Relaxed structures: Pm-3m ScRh3(111) on Fm-3m Rh(111)

1 cell of ScRh3(111) on 4 of Rh(111), with [1-10] along [10-1]; the film is strained by −2.5% and −2.5% in the plane and +1.6% along its normal. The learned potential PET-MAD placed the film on the substrate, for up to three pairs of terminations. DFT then relaxed up to 6 Å on each side of the interface, with the rest of the substrate held and the rest of the film rigid, and the same atoms of each slab alone.

The interface (42 Rh and 6 Sc atoms), relaxed in r2SCAN+rVV10:
48
Lattice="5.3662 0 0 -2.6831 4.6473 0 0 0 38.4" pbc="T T F"
Rh 1.344 0.774 6.957
Rh 4.027 0.774 6.957
Rh 0.002 3.098 6.957
Rh 2.685 3.098 6.957
Rh 0.001 1.547 9.096
Rh 2.684 1.547 9.096
Rh -1.341 3.871 9.096
Rh 1.342 3.871 9.096
Rh 0.006 0.005 11.258
Rh 2.689 0.005 11.258
Rh -1.336 2.328 11.258
Rh 1.347 2.328 11.258
Rh 1.349 0.777 13.447
Rh 2.691 3.103 13.447
Rh 4.034 0.777 13.451
Rh 0.008 3.101 13.46
Rh 0.012 1.55 15.643
Rh 2.692 1.552 15.59
Rh -1.329 3.873 15.643
Rh 1.354 3.874 15.643
Rh 0.009 0.004 17.834
Rh 2.687 0.019 17.824
Rh 1.356 2.324 17.824
Rh 4.017 2.324 17.824
Rh 1.333 0.767 20.021
Rh 4.054 0.767 20.018
Rh 2.694 3.123 20.021
Sc 0.008 3.104 20.12
Rh 0.01 1.554 22.329
Sc 2.692 1.554 22.338
Rh -1.334 3.878 22.329
Rh 1.351 3.876 22.33
Sc 0.009 0.006 24.604
Rh 2.693 0.007 24.603
Rh -1.335 2.327 24.602
Rh 1.355 2.326 24.604
Rh 1.35 0.78 26.886
Rh 4.033 0.78 26.886
Sc 0.009 3.104 26.886
Rh 2.692 3.103 26.885
Sc 2.692 1.558 29.119
Rh 0.008 1.546 29.154
Rh -1.341 3.883 29.152
Rh 1.358 3.884 29.155
Rh 2.695 0.019 31.354
Rh -1.338 2.328 31.357
Rh 1.358 2.328 31.358
Sc 0.011 0.009 31.463

The strained slab of Pm-3m ScRh3(111) alone (18 Rh and 6 Sc atoms), relaxed in r2SCAN+rVV10:
24
Lattice="5.3662 0 0 -2.6831 4.6473 0 0 0 25.6" pbc="T T F"
Sc 0.006 3.108 7.078
Rh 1.358 0.789 7.194
Rh 4.017 0.792 7.189
Rh 2.689 3.097 7.193
Rh 0.011 1.566 9.387
Sc 2.694 1.556 9.426
Rh -1.316 3.871 9.389
Rh 1.342 3.873 9.387
Sc 0.009 0.009 11.669
Rh 2.694 0.007 11.655
Rh -1.332 2.329 11.655
Rh 1.355 2.328 11.651
Rh 1.35 0.782 13.94
Rh 4.033 0.782 13.94
Sc 0.009 3.106 13.94
Rh 2.692 3.105 13.939
Rh 0.008 1.548 16.207
Sc 2.691 1.561 16.173
Rh -1.342 3.885 16.207
Rh 1.357 3.886 16.209
Rh 2.694 0.021 18.408
Rh -1.338 2.331 18.412
Rh 1.357 2.331 18.412
Sc 0.01 0.011 18.517
